Relaxed crystal structures

PbSb2Te4 (R-3m), relaxed in rev-vdW-DF2:
{"group": "R-3m", "cell": {"a": 4.397, "c": 41.747}, "sites": [["Pb", "3a", 0, 0, 0], ["Sb", "6c", 0, 0, 0.428], ["Te", "6c", 0, 0, 0.1345], ["Te", "6c", 0, 0, 0.2855]]}

MgSb2Te4 (R-3m), relaxed in rev-vdW-DF2:
{"group": "R-3m", "cell": {"a": 4.309, "c": 40.721}, "sites": [["Sb", "6c", 0, 0, 0.4238], ["Mg", "3a", 0, 0, 0], ["Te", "6c", 0, 0, 0.1319], ["Te", "6c", 0, 0, 0.2931]]}
